Relaxed crystal structures

HoGa3 (R-3m), relaxed in r2SCAN:
{"group": "R-3m", "cell": {"a": 6.087, "c": 34.947}, "sites": [["Ho", "3a", 0, 0, 0], ["Ho", "6c", 0, 0, 0.1293], ["Ho", "6c", 0, 0, 0.4005], ["Ga", "9e", 0.5, 0, 0], ["Ga", "18h", 0.1453, 0.8547, 0.7327], ["Ga", "18h", 0.1639, 0.8361, 0.1989]]}

HoAu3 (P63/mmc), relaxed in r2SCAN:
{"group": "P6_3/mmc", "cell": {"a": 6.147, "c": 4.805}, "sites": [["Ho", "2c", "1/3", "2/3", 0.25], ["Au", "6h", 0.8381, 0.6762, 0.25]]}

HoZn3 (Cmcm), no spin, relaxed in r2SCAN:
{"group": "Cmcm", "cell": {"a": 6.462, "b": 10.289, "c": 4.322}, "sites": [["Ho", "4c", 0, 0.3521, 0.25], ["Zn", "4c", 0, 0.8417, 0.25], ["Zn", "8g", 0.2043, 0.0832, 0.25]]}

HoAu3 (C2/m), relaxed in r2SCAN:
{"group": "C2/m", "cell": {"a": 15.172, "b": 6.247, "c": 5.072, "beta": 103.41}, "sites": [["Ho", "2a", 0, 0, 0], ["Ho", "4i", 0.6697, 0, 0.7793], ["Au", "2b", 0, 0.5, 0], ["Au", "4h", 0, 0.257, 0.5], ["Au", "4i", 0.1648, 0, 0.7692], ["Au", "8j", 0.1661, 0.2466, 0.2742]]}

HoAu3 (I4/mmm), no spin, relaxed in r2SCAN:
{"group": "I4/mmm", "cell": {"a": 4.411, "c": 8.037}, "sites": [["Ho", "2a", 0, 0, 0], ["Au", "2b", 0, 0, 0.5], ["Au", "4d", 0, 0.5, 0.25]]}

HoAu3 (Pmmn), relaxed in r2SCAN:
{"group": "Pmmn", "origin": 1, "cell": {"a": 6.175, "b": 4.886, "c": 15.551}, "sites": [["Ho", "2a", 0, 0, 0.2194], ["Ho", "2a", 0, 0, 0.8899], ["Ho", "2b", 0, 0.5, 0.4435], ["Au", "2b", 0, 0.5, 0.7769], ["Au", "2b", 0, 0.5, 0.1086], ["Au", "2a", 0, 0, 0.5589], ["Au", "4f", 0.2519, 0, 0.0551], ["Au", "4f", 0.2563, 0, 0.3864], ["Au", "4f", 0.2446, 0, 0.7226]]}
